Relaxed surfaces of BaPbCl2F2 (P4mm)

Miller indices refer to the conventional cell with roughly a = 4.3 Å, c = 7.4 Å. A slab's termination, or an adsorbate's site, needn't be the most stable one. Unless it was free, the lattice is the bulk crystal's, which may come from another functional.

A (001) slab (2 Ba, 4 Cl, 4 F and 2 Pb atoms), relaxed in r2SCAN with the first 4 atoms held:
12
Lattice="4.2628 0 0 0 4.2628 0 0 0 28.0996" pbc="T T F"
Pb 2.131 2.131 11.938
Cl 0 0 12.975
Cl 2.131 2.131 15.124
Ba 0 0 16.208
Cl 2.131 2.131 7.838
Ba 0 0 8.992
F 2.131 0 10.523
F 0 2.131 10.523
F 2.131 0 17.737
F 0 2.131 17.737
Pb 2.131 2.131 19.158
Cl 0 0 20.173

A (110) slab (5 Ba, 10 Cl, 10 F and 5 Pb atoms), relaxed in r2SCAN:
30
Lattice="6.0285 0 0 0 7.2245 0 0 0 30.8713" pbc="T T F"
F 1.429 1.62 8.111
Ba 2.925 0.027 9.334
Cl 5.947 6.191 9.342
Pb 0.367 3.047 9.504
Cl 2.921 4.06 9.492
F 4.44 1.52 10.901
F 1.516 1.572 10.948
Pb 3.161 2.943 12.439
Cl 6.003 3.971 12.427
Cl 2.976 6.156 12.389
Ba 5.995 7.196 12.388
F 1.485 1.526 13.944
F 4.518 1.527 13.916
Pb 0.12 2.912 15.436
Cl 2.976 3.972 15.436
Cl 6.006 6.121 15.436
Ba 3.001 7.195 15.436
F 1.485 1.526 16.927
F 4.518 1.527 16.955
Pb 3.161 2.943 18.432
Cl 6.003 3.971 18.445
Cl 2.976 6.156 18.482
Ba 5.995 7.196 18.483
F 1.516 1.572 19.923
F 4.44 1.52 19.97
Pb 0.367 3.047 21.367
Cl 2.921 4.06 21.379
Ba 2.925 0.027 21.537
Cl 5.947 6.191 21.53
F 1.429 1.62 22.761

A (111) slab (5 Ba, 10 Cl, 10 F and 5 Pb atoms), relaxed in r2SCAN with the first 8 atoms held:
30
Lattice="6.0285 0 0 3.0143 7.8281 0 0 0 28.5714" pbc="T T F"
Ba 6.029 4.353 12.326
Pb 3.014 7.08 13.464
Cl 3.014 0.209 13.863
F 4.521 5.211 14.317
F 7.536 5.211 14.317
Cl 6.029 2.193 14.691
Ba 3.014 3.192 15.108
Pb 6.029 5.919 16.246
Cl 3.014 2.455 8.334
Pb 6.029 1.575 8.366
F 4.421 7.564 8.837
F 7.636 7.564 8.837
Cl 6.029 4.484 9.115
Ba 3.014 5.451 9.481
Pb 3.014 0.295 10.565
Cl 6.029 1.438 11.071
F 4.49 6.343 11.499
F 7.568 6.343 11.499
Cl 3.014 3.352 11.899
Cl 3.014 6.892 16.635
F 4.489 4.017 17.115
F 7.568 4.017 17.115
Cl 3.014 0.974 17.406
Ba 6.029 2.05 17.989
Pb 3.014 4.653 18.977
Cl 6.029 5.753 19.327
F 1.689 2.818 19.778
F 4.34 2.818 19.778
Ba 3.014 0.77 20.471
Cl 3.014 7.781 20.594

A (101) slab (4 Ba, 8 Cl, 8 F and 4 Pb atoms), relaxed in r2SCAN with the first 9 atoms held:
24
Lattice="4.2628 0 0 0 8.3883 0 0 0 29.7419" pbc="T T F"
F 0 6.488 12.17
Pb 2.131 7.69 12.88
Ba 0 4.062 13.214
F 2.131 5.405 14.006
Cl 2.131 2.046 14.499
Cl 0 7.5 15.243
F 0 4.321 15.842
Pb 2.131 5.524 16.551
Ba 0 1.896 16.885
Cl 0 3.395 8.101
F 0 0.22 8.536
Pb 2.131 1.594 9.227
Ba 0 6.291 9.55
F 2.131 7.493 10.311
Cl 2.131 4.228 10.844
Cl 0 1.282 11.556
F 2.131 3.228 17.687
Cl 2.131 8.297 18.183
Cl 0 5.395 18.801
F 0 2.273 19.561
Pb 2.131 3.412 20.115
Ba 0 8.113 20.677
F 2.131 1.251 21.171
Cl 2.131 6.117 21.747
